Relaxed structures from a DFT study of P on Ge's site at the intrinsic stacking fault on (111) in Ge (Fd-3m)

They can include metastable forms, forms that only their symmetry keeps from distorting, and reference structures, such as a clean host or a free molecule. Many lattices were held, and may come from another functional. Learned potentials proposed many of the starting structures, and made any amorphous part.

A periodic cell with the fault and a point defect at one site (191 Ge and 1 P atoms, charge +1), relaxed in r2SCAN:
192
Lattice="12.0491 -6.9566 0 0 13.9131 0 0 0 26.2725" pbc="T T T"
Ge 6.028 -3.482 2.443
Ge 10.041 -3.479 2.44
Ge -0.001 -0.001 2.438
Ge 4.016 -0.001 2.44
Ge 8.032 -0.001 2.435
Ge 2.007 3.477 2.44
Ge 6.02 3.475 2.442
Ge 10.04 3.478 2.44
Ge -0.001 6.961 2.442
Ge 4.016 6.956 2.435
Ge 8.032 6.955 2.44
Ge 2.008 10.434 2.44
Ge 8.038 -4.641 3.265
Ge 2.007 -1.159 3.257
Ge 6.026 -1.16 3.254
Ge 10.041 -1.158 3.254
Ge 0 2.317 3.257
Ge 4.011 2.315 3.265
Ge 8.032 2.317 3.253
Ge 2.008 5.798 3.253
Ge 6.023 5.796 3.253
Ge 10.042 5.797 3.257
Ge 0 9.281 3.265
Ge 4.017 9.274 3.254
Ge 8.039 -4.642 5.729
Ge 2.01 -1.161 5.718
Ge 6.027 -1.161 5.712
Ge 10.041 -1.158 5.712
Ge 0 2.32 5.718
Ge 4.011 2.315 5.729
Ge 8.031 2.316 5.712
Ge 2.009 5.799 5.712
Ge 6.023 5.796 5.712
Ge 10.04 5.796 5.718
Ge 0.001 9.282 5.729
Ge 4.019 9.273 5.712
Ge 10.054 -5.804 6.548
Ge 4.021 -2.321 6.526
Ge 8.036 -2.318 6.533
Ge 1.997 1.152 6.548
Ge 6.026 1.157 6.533
Ge 10.04 1.161 6.533
Ge 0.001 4.641 6.526
Ge 4.015 4.638 6.532
Ge 8.03 4.635 6.526
Ge 2.011 8.117 6.532
Ge 6.026 8.113 6.533
Ge 0.001 11.608 6.548
Ge 10.03 -5.791 9.018
Ge 4.022 -2.322 8.981
Ge 8.03 -2.315 8.988
Ge 2.02 1.165 9.017
Ge 6.031 1.16 8.988
Ge 10.04 1.154 8.988
Ge 0.001 4.642 8.981
Ge 4.021 4.641 8.988
Ge 8.029 4.634 8.981
Ge 2.011 8.11 8.988
Ge 6.02 8.116 8.989
Ge 0.001 11.581 9.018
Ge 6.028 -3.48 9.811
Ge 10.044 -3.466 9.808
Ge 0.002 0 9.848
Ge 4.028 -0.008 9.808
Ge 8.034 0 9.817
Ge 2.008 3.491 9.808
Ge 6.024 3.477 9.811
Ge 10.031 3.473 9.808
Ge 8.024 6.949 9.808
Ge 0.002 6.958 9.811
Ge 4.018 6.956 9.817
Ge 2.021 10.429 9.808
Ge 6.036 -3.483 12.284
Ge 10.07 -3.476 12.278
P 0.002 0.001 12.3
Ge 4.007 -0.024 12.278
Ge 8.035 0 12.291
Ge 1.984 3.48 12.278
Ge 6.018 3.473 12.284
Ge 10.029 3.501 12.278
Ge 8.047 6.933 12.278
Ge 0.003 6.967 12.284
Ge 4.019 6.957 12.291
Ge 2.025 10.457 12.278
Ge 10.068 -5.812 13.112
Ge 4.032 -2.328 13.13
Ge 8.044 -2.333 13.125
Ge 1.983 1.144 13.112
Ge 6.008 1.157 13.125
Ge 10.049 1.175 13.125
Ge 4.007 4.623 13.125
Ge 8.02 4.629 13.13
Ge 0.001 4.654 13.13
Ge 2.003 8.131 13.125
Ge 6.043 8.114 13.125
Ge 0.002 11.624 13.113
Ge 10.059 -5.807 15.603
Ge 4.023 -2.322 15.602
Ge 8.036 -2.32 15.599
Ge 1.992 1.15 15.603
Ge 6.024 1.159 15.598
Ge 10.043 1.162 15.598
Ge 0.001 4.644 15.601
Ge 4.016 4.636 15.598
Ge 8.029 4.635 15.601
Ge 2.009 8.119 15.598
Ge 6.028 8.116 15.598
Ge 0.001 11.614 15.603
Ge 6.031 -3.48 16.424
Ge 10.046 -3.477 16.415
Ge 4.017 -0.002 16.415
Ge 8.035 0.001 16.419
Ge 2.007 3.479 16.415
Ge 6.022 3.476 16.424
Ge 10.041 3.481 16.415
Ge 0.002 6.962 16.424
Ge 4.019 6.957 16.419
Ge 8.036 6.955 16.415
Ge 2.012 10.438 16.415
Ge 0.002 0.001 16.451
Ge 6.024 -3.479 18.88
Ge 10.041 -3.483 18.876
Ge -0.001 0 18.905
Ge 4.012 0.002 18.876
Ge 8.033 0 18.877
Ge 2.008 3.473 18.876
Ge 6.024 3.478 18.88
Ge 10.044 3.48 18.876
Ge 0 6.956 18.88
Ge 4.016 6.956 18.877
Ge 8.036 6.958 18.876
Ge 2.004 10.437 18.876
Ge 8.033 -4.638 19.697
Ge 2.012 -1.162 19.703
Ge 6.023 -1.158 19.693
Ge 10.041 -1.161 19.693
Ge 0 2.323 19.703
Ge 4.017 2.319 19.697
Ge 8.035 2.319 19.693
Ge 2.009 5.795 19.693
Ge 6.026 5.798 19.693
Ge 10.037 5.795 19.703
Ge 0 9.275 19.697
Ge 4.015 9.276 19.693
Ge 8.032 -4.639 22.157
Ge 2.009 -1.161 22.163
Ge 6.022 -1.159 22.155
Ge 10.04 -1.162 22.154
Ge -0.001 2.32 22.162
Ge 4.015 2.318 22.157
Ge 8.033 2.319 22.154
Ge 2.007 5.795 22.154
Ge 6.025 5.797 22.154
Ge 10.038 5.796 22.162
Ge -0.001 9.275 22.157
Ge 4.014 9.276 22.155
Ge 10.04 -5.797 22.976
Ge 4.018 -2.32 22.978
Ge 8.032 -2.319 22.972
Ge 2.008 1.159 22.976
Ge 6.025 1.16 22.972
Ge 10.041 1.158 22.972
Ge 0 4.639 22.977
Ge 4.017 4.638 22.972
Ge 8.03 4.636 22.977
Ge 2.008 8.115 22.972
Ge 6.024 8.116 22.972
Ge 0 11.593 22.976
Ge 8.032 -2.32 25.433
Ge 2.007 1.159 25.435
Ge 6.023 1.158 25.432
Ge 10.04 1.159 25.432
Ge -0.001 4.639 25.438
Ge 4.015 4.637 25.432
Ge 8.03 4.636 25.438
Ge 2.007 8.115 25.432
Ge 6.024 8.115 25.433
Ge 10.04 8.115 25.436
Ge -0.001 11.593 25.435
Ge 4.017 11.592 25.438
Ge 8.032 -0.001 26.249
Ge 4.016 6.956 26.248
Ge 6.027 -3.481 26.254
Ge 10.04 -3.479 26.252
Ge 0 -0.001 26.251
Ge 4.016 0 26.252
Ge 2.008 3.478 26.252
Ge 6.021 3.476 26.254
Ge 10.04 3.478 26.252
Ge -0.001 6.96 26.254
Ge 8.032 6.956 26.252
Ge 2.008 10.434 26.252

A periodic cell with the fault and a point defect at one site (191 Ge and 1 P atoms, charge +1), relaxed in r2SCAN:
192
Lattice="12.0491 -6.9566 0 0 13.9131 0 0 0 26.2725" pbc="T T T"
Ge 6.031 -3.482 2.444
Ge 10.04 -3.477 2.437
Ge 0.001 0 2.432
Ge 4.019 0 2.437
Ge 8.033 0 2.435
Ge 2.009 3.481 2.436
Ge 6.019 3.475 2.444
Ge 10.039 3.476 2.437
Ge 0 6.963 2.444
Ge 4.017 6.956 2.435
Ge 8.031 6.956 2.437
Ge 2.01 10.432 2.437
Ge 2.01 -1.16 3.246
Ge 0.001 2.32 3.246
Ge 10.041 5.797 3.246
Ge 8.042 -4.642 3.267
Ge 6.028 -1.161 3.255
Ge 10.041 -1.157 3.255
Ge 4.009 2.314 3.267
Ge 8.031 2.317 3.255
Ge 2.009 5.8 3.255
Ge 6.023 5.796 3.255
Ge 0.001 9.285 3.267
Ge 4.02 9.274 3.255
Ge 8.039 -4.642 5.734
Ge 2.017 -1.164 5.705
Ge 6.028 -1.162 5.714
Ge 10.04 -1.156 5.714
Ge 0.001 2.328 5.705
Ge 4.011 2.316 5.734
Ge 8.029 2.317 5.714
Ge 2.008 5.801 5.714
Ge 6.021 5.795 5.714
Ge 10.033 5.792 5.705
Ge -0.001 9.282 5.734
Ge 4.019 9.273 5.714
Ge 10.065 -5.81 6.53
Ge 4.022 -2.322 6.53
Ge 8.037 -2.318 6.537
Ge 1.987 1.146 6.53
Ge 6.023 1.155 6.536
Ge 10.038 1.163 6.537
Ge 0 4.644 6.53
Ge 4.012 4.639 6.536
Ge 8.028 4.635 6.53
Ge 2.011 8.12 6.536
Ge 6.027 8.112 6.537
Ge 0.001 11.62 6.53
Ge 10.064 -5.812 9.002
Ge 4.027 -2.326 8.984
Ge 8.041 -2.331 8.991
Ge 1.984 1.145 9.002
Ge 6.009 1.157 8.991
Ge 10.044 1.173 8.991
Ge 4.006 4.626 8.991
Ge 8.02 4.63 8.984
Ge -0.001 4.651 8.984
Ge 2.002 8.129 8.991
Ge 6.039 8.112 8.991
Ge 0 11.62 9.002
Ge 6.032 -3.483 9.824
Ge 10.065 -3.477 9.833
P 0.001 -0.001 9.816
Ge 4.006 -0.023 9.833
Ge 8.032 0 9.824
Ge 1.983 3.48 9.833
Ge 6.016 3.474 9.824
Ge 10.027 3.498 9.833
Ge 8.044 6.934 9.833
Ge -0.001 6.965 9.824
Ge 4.016 6.957 9.824
Ge 2.022 10.455 9.833
Ge 6.026 -3.479 12.298
Ge 10.043 -3.465 12.302
Ge 0.001 0 12.267
Ge 4.028 -0.007 12.302
Ge 8.033 0 12.298
Ge 2.008 3.492 12.302
Ge 6.024 3.478 12.297
Ge 10.029 3.472 12.302
Ge 8.022 6.949 12.302
Ge 0 6.958 12.298
Ge 4.017 6.957 12.298
Ge 2.021 10.429 12.302
Ge 10.029 -5.791 13.096
Ge 4.021 -2.322 13.132
Ge 8.028 -2.317 13.127
Ge 2.02 1.166 13.097
Ge 6.028 1.162 13.127
Ge 10.04 1.154 13.127
Ge -0.001 4.643 13.133
Ge 4.02 4.64 13.127
Ge 8.027 4.634 13.133
Ge 2.007 8.11 13.127
Ge 6.02 8.118 13.127
Ge 0 11.579 13.096
Ge 10.052 -5.803 15.585
Ge 4.02 -2.32 15.605
Ge 8.034 -2.318 15.602
Ge 1.999 1.154 15.585
Ge 6.025 1.159 15.601
Ge 10.041 1.16 15.602
Ge 0.001 4.641 15.605
Ge 4.016 4.638 15.602
Ge 8.031 4.636 15.606
Ge 2.009 8.116 15.602
Ge 6.025 8.116 15.602
Ge 0.001 11.605 15.585
Ge 6.029 -3.479 16.424
Ge 10.043 -3.481 16.414
Ge 0.002 0 16.424
Ge 4.014 0.001 16.414
Ge 8.034 0.001 16.423
Ge 2.009 3.475 16.415
Ge 6.023 3.477 16.424
Ge 10.045 3.481 16.414
Ge 0.001 6.96 16.424
Ge 4.018 6.957 16.423
Ge 8.038 6.958 16.414
Ge 2.007 10.438 16.414
Ge 6.025 -3.479 18.88
Ge 10.041 -3.482 18.874
Ge 0 0 18.883
Ge 4.013 0.002 18.874
Ge 8.033 0 18.88
Ge 2.009 3.474 18.874
Ge 6.025 3.478 18.88
Ge 10.045 3.479 18.875
Ge 0 6.956 18.88
Ge 4.017 6.956 18.88
Ge 8.036 6.959 18.874
Ge 2.005 10.436 18.874
Ge 8.034 -4.638 19.696
Ge 2.01 -1.16 19.696
Ge 6.023 -1.158 19.693
Ge 10.042 -1.162 19.693
Ge 0.001 2.32 19.696
Ge 4.017 2.319 19.696
Ge 8.036 2.32 19.693
Ge 2.009 5.795 19.693
Ge 6.028 5.798 19.693
Ge 10.041 5.797 19.696
Ge 0.001 9.276 19.696
Ge 4.015 9.277 19.693
Ge 8.033 -4.638 22.155
Ge 2.009 -1.16 22.157
Ge 6.023 -1.159 22.154
Ge 10.041 -1.161 22.154
Ge 0 2.32 22.157
Ge 4.017 2.318 22.155
Ge 8.034 2.319 22.154
Ge 2.008 5.795 22.154
Ge 6.026 5.798 22.154
Ge 10.04 5.796 22.157
Ge 0 9.275 22.156
Ge 4.015 9.276 22.154
Ge 10.042 -5.797 22.972
Ge 4.018 -2.319 22.975
Ge 8.033 -2.319 22.971
Ge 2.009 1.159 22.972
Ge 6.026 1.16 22.971
Ge 10.042 1.159 22.971
Ge 0.001 4.639 22.976
Ge 4.018 4.638 22.971
Ge 8.033 4.637 22.976
Ge 2.009 8.115 22.971
Ge 6.025 8.117 22.971
Ge 0.001 11.594 22.972
Ge 10.04 -5.797 25.432
Ge 4.019 -2.321 25.437
Ge 8.033 -2.319 25.431
Ge 2.009 1.159 25.432
Ge 6.025 1.159 25.431
Ge 10.041 1.159 25.431
Ge 0 4.64 25.437
Ge 4.017 4.638 25.431
Ge 8.031 4.636 25.437
Ge 2.009 8.115 25.431
Ge 6.024 8.116 25.431
Ge 0 11.593 25.432
Ge 10.041 -3.478 26.249
Ge 0.001 0 26.246
Ge 4.018 0.001 26.249
Ge 8.033 0 26.249
Ge 2.01 3.479 26.249
Ge 10.042 3.477 26.25
Ge 4.017 6.957 26.248
Ge 8.033 6.957 26.25
Ge 2.009 10.434 26.249
Ge 6.029 -3.48 26.254
Ge 6.021 3.476 26.254
Ge 0.001 6.961 26.254

A periodic cell with the fault and a point defect at one site (191 Ge and 1 P atoms, charge +1), relaxed in r2SCAN:
192
Lattice="12.0491 -6.9566 0 0 13.9131 0 0 0 26.2725" pbc="T T T"
Ge 6.024 -3.479 2.435
Ge 4.017 -0.001 2.438
Ge 8.033 -0.001 2.434
Ge 2.007 3.48 2.438
Ge 6.018 3.475 2.45
Ge 10.039 3.477 2.434
Ge -0.001 6.957 2.435
Ge 4.016 6.957 2.434
Ge 8.031 6.956 2.434
Ge 12.047 6.956 2.437
Ge 2.007 10.441 2.45
Ge 10.046 -3.482 2.45
Ge 6.026 -1.16 3.252
Ge 10.041 -1.158 3.254
Ge 2.008 -1.145 3.267
Ge 0.012 2.312 3.267
Ge 4.003 2.312 3.267
Ge 8.033 2.317 3.254
Ge 12.047 2.319 3.254
Ge 2.008 5.799 3.252
Ge 6.023 5.798 3.254
Ge 10.039 5.796 3.252
Ge 4.018 9.276 3.254
Ge 8.032 9.274 3.254
Ge 8.027 -4.635 5.712
Ge 12.038 -4.632 5.738
Ge 6.027 -1.161 5.71
Ge 10.035 -1.155 5.712
Ge 4.027 2.325 5.738
Ge 8.039 2.322 5.712
Ge 2.008 5.8 5.71
Ge 6.03 5.802 5.712
Ge 10.038 5.796 5.71
Ge -0.001 9.269 5.712
Ge 4.017 9.269 5.712
Ge 2.008 12.742 5.738
Ge 8.033 -2.318 6.533
Ge 12.047 -2.309 6.528
Ge 6.035 1.157 6.528
Ge 10.041 1.16 6.537
Ge 4.019 4.648 6.528
Ge 8.034 4.638 6.532
Ge 12.042 4.631 6.528
Ge 2.009 8.116 6.533
Ge 6.025 8.116 6.537
Ge 10.032 8.113 6.528
Ge 4.024 11.588 6.529
Ge 2.009 1.16 6.566
Ge 10.052 -5.776 8.979
Ge 8.024 -2.314 8.987
Ge 12.036 -2.339 8.98
P 2.007 1.159 8.995
Ge 6.014 1.181 8.979
Ge 10.041 1.159 8.993
Ge 4.03 4.617 8.979
Ge 8.042 4.643 8.986
Ge 2.008 8.106 8.987
Ge 6.025 8.116 8.993
Ge 0.024 11.593 8.979
Ge 3.993 11.593 8.98
Ge 6.016 -3.465 9.824
Ge 10.029 -3.47 9.825
Ge 0.026 0.015 9.811
Ge 3.991 0.015 9.81
Ge 8.017 0.002 9.824
Ge 2.009 3.449 9.81
Ge 6.039 3.487 9.825
Ge 10.051 3.492 9.824
Ge 0.007 6.942 9.824
Ge 4.01 6.942 9.823
Ge 8.05 6.959 9.824
Ge 2.009 10.42 9.825
Ge 6.026 -3.475 12.297
Ge 10.038 -3.475 12.297
Ge 0.018 0.011 12.3
Ge 4 0.011 12.3
Ge 8.032 0.001 12.296
Ge 2.009 3.459 12.3
Ge 6.031 3.482 12.297
Ge 10.043 3.48 12.296
Ge 0.003 6.956 12.297
Ge 4.017 6.956 12.296
Ge 8.036 6.957 12.297
Ge 2.01 10.43 12.297
Ge 10.042 -5.795 13.115
Ge 4.014 -2.318 13.115
Ge 8.03 -2.317 13.126
Ge 6.024 1.162 13.115
Ge 10.041 1.16 13.121
Ge -0.001 4.636 13.115
Ge 4.018 4.636 13.114
Ge 8.037 4.64 13.125
Ge 2.009 8.112 13.126
Ge 6.025 8.116 13.121
Ge 0.003 11.594 13.115
Ge 2.008 1.159 13.152
Ge 10.045 -5.797 15.596
Ge 4.016 -2.315 15.595
Ge 8.034 -2.318 15.601
Ge 2.009 1.16 15.625
Ge 6.022 1.159 15.595
Ge 10.042 1.16 15.598
Ge 0.003 4.635 15.596
Ge 4.015 4.636 15.595
Ge 8.034 4.638 15.6
Ge 2.01 8.116 15.601
Ge 6.026 8.117 15.598
Ge 0.002 11.598 15.596
Ge 6.025 -3.476 16.418
Ge 10.044 -3.478 16.418
Ge 4.022 -0.001 16.427
Ge 8.033 0.002 16.418
Ge 2.01 3.483 16.427
Ge 6.025 3.479 16.416
Ge 10.044 3.479 16.418
Ge 0.002 6.956 16.418
Ge 4.019 6.956 16.418
Ge 8.036 6.958 16.418
Ge 12.047 6.955 16.427
Ge 2.01 10.437 16.418
Ge 6.023 -3.478 18.877
Ge 10.041 -3.479 18.877
Ge 4.018 -0.001 18.884
Ge 8.031 0.001 18.877
Ge 2.008 3.48 18.884
Ge 6.024 3.478 18.875
Ge 10.042 3.479 18.877
Ge 0 6.955 18.877
Ge 4.016 6.955 18.877
Ge 8.033 6.957 18.877
Ge 12.047 6.955 18.884
Ge 2.008 10.435 18.876
Ge 8.033 -4.637 19.693
Ge 2.009 -1.16 19.697
Ge 6.027 -1.16 19.699
Ge 10.041 -1.159 19.693
Ge 0 2.32 19.697
Ge 4.018 2.32 19.696
Ge 8.033 2.32 19.693
Ge 2.008 5.8 19.699
Ge 6.025 5.797 19.693
Ge 10.039 5.796 19.699
Ge 0.001 9.275 19.693
Ge 4.016 9.275 19.693
Ge 8.033 -4.638 22.154
Ge 2.008 -1.16 22.156
Ge 6.026 -1.161 22.159
Ge 10.04 -1.16 22.154
Ge -0.001 2.319 22.157
Ge 4.016 2.319 22.156
Ge 8.032 2.319 22.154
Ge 2.007 5.799 22.159
Ge 6.024 5.796 22.154
Ge 10.039 5.796 22.16
Ge 0 9.275 22.154
Ge 4.015 9.275 22.154
Ge 10.041 -5.797 22.974
Ge 4.016 -2.319 22.974
Ge 8.036 -2.32 22.976
Ge 2.008 1.16 22.972
Ge 6.025 1.16 22.973
Ge 10.041 1.16 22.97
Ge 0 4.638 22.974
Ge 4.017 4.638 22.973
Ge 8.03 4.636 22.976
Ge 2.008 8.119 22.976
Ge 6.025 8.116 22.97
Ge 0 11.594 22.974
Ge 10.04 -5.798 25.434
Ge 4.015 -2.319 25.434
Ge 8.036 -2.321 25.437
Ge 2.008 1.159 25.431
Ge 6.024 1.159 25.433
Ge 10.04 1.159 25.43
Ge -0.001 4.637 25.434
Ge 4.015 4.637 25.433
Ge 8.028 4.635 25.437
Ge 2.007 8.12 25.437
Ge 6.024 8.115 25.43
Ge -0.001 11.594 25.434
Ge 6.025 -3.479 26.248
Ge 0.001 0.001 26.249
Ge 4.015 0 26.249
Ge 8.033 0 26.248
Ge 2.008 3.477 26.249
Ge 10.04 3.478 26.248
Ge -0.001 6.957 26.248
Ge 4.016 6.957 26.248
Ge 8.031 6.956 26.248
Ge 10.046 -3.481 26.259
Ge 6.019 3.475 26.258
Ge 2.008 10.441 26.259

A periodic cell with the fault and a point defect at one site (191 Ge and 1 P atoms, charge +1), relaxed in r2SCAN:
192
Lattice="12.0491 -6.9566 0 0 13.9131 0 0 0 26.2725" pbc="T T T"
Ge 0.001 0.001 0.01
Ge 6.016 -3.473 2.433
Ge 10.028 -3.496 2.424
P -0.001 0.001 2.44
Ge 4.006 0.021 2.424
Ge 8.032 0 2.435
Ge 2.02 3.46 2.424
Ge 6.033 3.484 2.433
Ge 10.063 3.477 2.424
Ge -0.001 6.948 2.433
Ge 4.016 6.957 2.435
Ge 8.042 6.977 2.424
Ge 1.985 10.434 2.424
Ge 8.022 -4.63 3.267
Ge 6.011 -1.156 3.264
Ge 10.046 -1.171 3.264
Ge 1.985 -1.145 3.251
Ge 0 2.292 3.252
Ge 4.028 2.326 3.267
Ge 8.042 2.331 3.264
Ge 2.003 5.785 3.264
Ge 6.039 5.8 3.264
Ge 10.064 5.811 3.252
Ge 0 9.263 3.266
Ge 4.007 9.287 3.264
Ge 8.028 -4.635 5.724
Ge 6.023 -1.156 5.72
Ge 10.038 -1.162 5.721
Ge 1.985 -1.146 5.725
Ge 0 2.293 5.726
Ge 4.021 2.322 5.724
Ge 8.037 2.319 5.72
Ge 2.01 5.794 5.72
Ge 6.026 5.801 5.72
Ge 10.063 5.81 5.725
Ge 0 9.27 5.724
Ge 4.012 9.275 5.72
Ge 4.01 -2.315 6.523
Ge 8.03 -2.317 6.542
Ge 6.028 1.161 6.542
Ge 10.042 1.157 6.542
Ge 0 4.631 6.523
Ge 4.019 4.64 6.542
Ge 8.039 4.642 6.523
Ge 2.008 8.114 6.542
Ge 6.022 8.118 6.542
Ge 10.033 -5.792 6.551
Ge 2.017 1.165 6.551
Ge 0 11.586 6.551
Ge 10.039 -5.797 9.007
Ge 4.006 -2.314 8.988
Ge 8.029 -2.318 8.999
Ge 2.008 1.16 9.007
Ge 6.026 1.161 8.998
Ge 10.04 1.157 8.999
Ge -0.001 4.627 8.988
Ge 4.018 4.638 8.998
Ge 8.041 4.643 8.988
Ge 2.007 8.113 8.999
Ge 6.022 8.118 8.999
Ge -0.001 11.593 9.007
Ge 6.018 -3.474 9.813
Ge 10.039 -3.477 9.821
Ge 0 0 9.824
Ge 4.018 0.001 9.821
Ge 8.033 0 9.821
Ge 2.01 3.48 9.821
Ge 6.03 3.482 9.813
Ge 10.04 3.476 9.821
Ge 0 6.95 9.813
Ge 4.016 6.957 9.82
Ge 8.03 6.958 9.821
Ge 2.008 10.433 9.821
Ge 6.021 -3.475 12.292
Ge 10.041 -3.476 12.297
Ge 0 0.001 12.3
Ge 4.017 0.001 12.297
Ge 8.033 0.001 12.296
Ge 2.008 3.48 12.297
Ge 6.028 3.481 12.292
Ge 10.041 3.479 12.297
Ge 0.001 6.954 12.292
Ge 4.017 6.958 12.296
Ge 8.033 6.957 12.297
Ge 2.009 10.436 12.297
Ge 10.04 -5.796 13.121
Ge 4.015 -2.318 13.124
Ge 8.03 -2.319 13.119
Ge 2.008 1.16 13.12
Ge 6.024 1.162 13.118
Ge 10.042 1.159 13.118
Ge -0.001 4.637 13.124
Ge 4.017 4.638 13.118
Ge 8.033 4.638 13.123
Ge 2.006 8.115 13.119
Ge 6.024 8.118 13.118
Ge -0.001 11.594 13.12
Ge 10.041 -5.795 15.597
Ge 4.017 -2.318 15.601
Ge 8.033 -2.318 15.596
Ge 2.009 1.161 15.597
Ge 6.025 1.161 15.596
Ge 10.042 1.161 15.596
Ge 0 4.64 15.601
Ge 4.017 4.639 15.596
Ge 8.032 4.639 15.601
Ge 2.008 8.117 15.596
Ge 6.025 8.118 15.596
Ge 0 11.595 15.597
Ge 6.028 -3.478 16.42
Ge 10.041 -3.477 16.419
Ge 0.001 0.002 16.416
Ge 4.018 0.003 16.418
Ge 8.034 0.002 16.415
Ge 2.01 3.48 16.418
Ge 6.024 3.479 16.42
Ge 10.043 3.48 16.418
Ge 0.001 6.961 16.42
Ge 4.018 6.958 16.415
Ge 8.034 6.959 16.418
Ge 2.009 10.436 16.418
Ge 6.028 -3.479 18.879
Ge 10.041 -3.477 18.876
Ge 0 0.001 18.874
Ge 4.016 0.001 18.876
Ge 8.032 0.001 18.873
Ge 2.008 3.479 18.876
Ge 6.021 3.478 18.879
Ge 10.041 3.48 18.876
Ge 0 6.962 18.879
Ge 4.016 6.958 18.873
Ge 8.033 6.958 18.876
Ge 2.008 10.436 18.876
Ge 8.038 -4.639 19.7
Ge 2.008 -1.157 19.691
Ge 6.026 -1.158 19.69
Ge 10.041 -1.157 19.69
Ge 0 2.319 19.691
Ge 4.012 2.318 19.7
Ge 8.032 2.32 19.69
Ge 2.009 5.8 19.69
Ge 6.024 5.799 19.69
Ge 10.042 5.799 19.691
Ge 0 9.283 19.7
Ge 4.017 9.277 19.69
Ge 6.025 -1.158 22.149
Ge 10.041 -1.157 22.149
Ge 8.032 2.32 22.149
Ge 2.008 5.799 22.149
Ge 6.023 5.798 22.149
Ge 4.017 9.276 22.149
Ge 8.038 -4.64 22.164
Ge 2.009 -1.159 22.152
Ge 0 2.322 22.152
Ge 4.01 2.317 22.164
Ge 10.039 5.798 22.152
Ge 0 9.283 22.164
Ge 10.054 -5.803 22.982
Ge 4.018 -2.318 22.967
Ge 8.034 -2.316 22.969
Ge 1.996 1.154 22.982
Ge 6.025 1.16 22.968
Ge 10.04 1.161 22.969
Ge 0 4.641 22.967
Ge 4.016 4.64 22.969
Ge 8.031 4.638 22.966
Ge 2.01 8.118 22.969
Ge 6.024 8.116 22.969
Ge 0 11.61 22.982
Ge 4.018 -2.319 25.424
Ge 8.027 -2.314 25.426
Ge 6.031 1.163 25.426
Ge 10.04 1.154 25.426
Ge 0 4.642 25.425
Ge 4.022 4.643 25.426
Ge 8.03 4.637 25.424
Ge 2.009 8.11 25.426
Ge 6.018 8.12 25.426
Ge 10.031 -5.79 25.453
Ge 2.019 1.167 25.453
Ge 0 11.583 25.453
Ge 6.024 -3.477 26.249
Ge 10.039 -3.467 26.243
Ge 4.027 -0.001 26.243
Ge 2.011 3.49 26.243
Ge 6.025 3.48 26.248
Ge 10.034 3.472 26.243
Ge 0 6.958 26.249
Ge 8.023 6.955 26.243
Ge 2.016 10.429 26.243
Ge 8.033 0.001 26.251
Ge 4.017 6.958 26.251
